Relaxed crystal structures

Sr2CdP2 (Cmc21), relaxed in HSEsol:
{"group": "Cmc2_1", "cell": {"a": 4.298, "b": 16.359, "c": 7.455}, "sites": [["Sr", "4a", 0, 0.0374, 0], ["Sr", "4a", 0, 0.2035, 0.3428], ["Cd", "4a", 0, 0.4042, 0.1534], ["P", "4a", 0, 0.1746, 0.7415], ["P", "4a", 0, 0.4394, 0.7978]]}

SrAgP (P63/mmc), relaxed in HSEsol:
{"group": "P6_3/mmc", "cell": {"a": 4.368, "c": 8.205}, "sites": [["Sr", "2a", 0, 0, 0], ["Ag", "2d", "1/3", "2/3", 0.75], ["P", "2c", "1/3", "2/3", 0.25]]}

SrAuP (P63/mmc), relaxed in HSEsol:
{"group": "P6_3/mmc", "cell": {"a": 4.299, "c": 8.39}, "sites": [["Sr", "2a", 0, 0, 0], ["Au", "2d", "1/3", "2/3", 0.75], ["P", "2c", "1/3", "2/3", 0.25]]}

LiSrP (P63/mmc), relaxed in HSEsol:
{"group": "P6_3/mmc", "cell": {"a": 4.337, "c": 7.934}, "sites": [["Sr", "2a", 0, 0, 0], ["Li", "2d", "1/3", "2/3", 0.75], ["P", "2c", "1/3", "2/3", 0.25]]}

SrAgP (P-6m2), relaxed in HSEsol:
{"group": "P-6m2", "cell": {"a": 4.323, "c": 4.248}, "sites": [["Sr", "1a", 0, 0, 0], ["Ag", "1d", "1/3", "2/3", 0.5], ["P", "1f", "2/3", "1/3", 0.5]]}

LiSrP (P-6m2), relaxed in HSEsol:
{"group": "P-6m2", "cell": {"a": 4.244, "c": 4.197}, "sites": [["Sr", "1a", 0, 0, 0], ["Li", "1d", "1/3", "2/3", 0.5], ["P", "1f", "2/3", "1/3", 0.5]]}

SrCd2P2 (P-3m1), relaxed in HSEsol:
{"group": "P-3m1", "cell": {"a": 4.312, "c": 7.201}, "sites": [["Sr", "1a", 0, 0, 0], ["Cd", "2d", "1/3", "2/3", 0.6346], ["P", "2d", "1/3", "2/3", 0.2537]]}

Ra2SrP2 (P-3m1), relaxed in HSEsol:
{"group": "P-3m1", "cell": {"a": 5.352, "c": 7.088}, "sites": [["Sr", "1a", 0, 0, 0], ["Ra", "2d", "1/3", "2/3", 0.6926], ["P", "2d", "1/3", "2/3", 0.1979]]}

SrBe2P2 (I4/mcm), relaxed in HSEsol:
{"group": "I4/mcm", "cell": {"a": 6.991, "c": 7.816}, "sites": [["Sr", "4a", 0, 0, 0.25], ["Be", "8h", 0.3765, 0.8765, 0], ["P", "8h", 0.1698, 0.6698, 0]]}

KSrP (P63/mmc), relaxed in r2SCAN:
{"group": "P6_3/mmc", "cell": {"a": 5.171, "c": 7.568}, "sites": [["Sr", "2a", 0, 0, 0], ["K", "2d", "1/3", "2/3", 0.75], ["P", "2c", "1/3", "2/3", 0.25]]}

SrAgP (P63/mmc), relaxed in HSEsol:
{"group": "P6_3/mmc", "cell": {"a": 4.35, "c": 16.641}, "sites": [["Sr", "2a", 0, 0, 0], ["Sr", "2b", 0, 0, 0.25], ["Ag", "4f", "2/3", "1/3", 0.1253], ["P", "4f", "1/3", "2/3", 0.1221]]}

SrBe2P2 (I4/mmm), relaxed in HSEsol:
{"group": "I4/mmm", "cell": {"a": 3.647, "c": 12.311}, "sites": [["Sr", "2a", 0, 0, 0], ["Be", "4d", 0, 0.5, 0.25], ["P", "4e", 0, 0, 0.3521]]}

SrGeP2 (I-4m2), relaxed in r2SCAN:
{"group": "I-4m2", "cell": {"a": 3.752, "c": 12.838}, "sites": [["Sr", "2a", 0, 0, 0], ["Ge", "2c", 0, 0.5, 0.25], ["P", "4e", 0, 0, 0.3626]]}

SrCa2P2 (P63/mmc), relaxed in HSEsol:
{"group": "P6_3/mmc", "cell": {"a": 4.58, "c": 15.627}, "sites": [["Sr", "2b", 0, 0, 0.25], ["Ca", "4f", "1/3", "2/3", 0.9301], ["P", "4f", "1/3", "2/3", 0.1255]]}
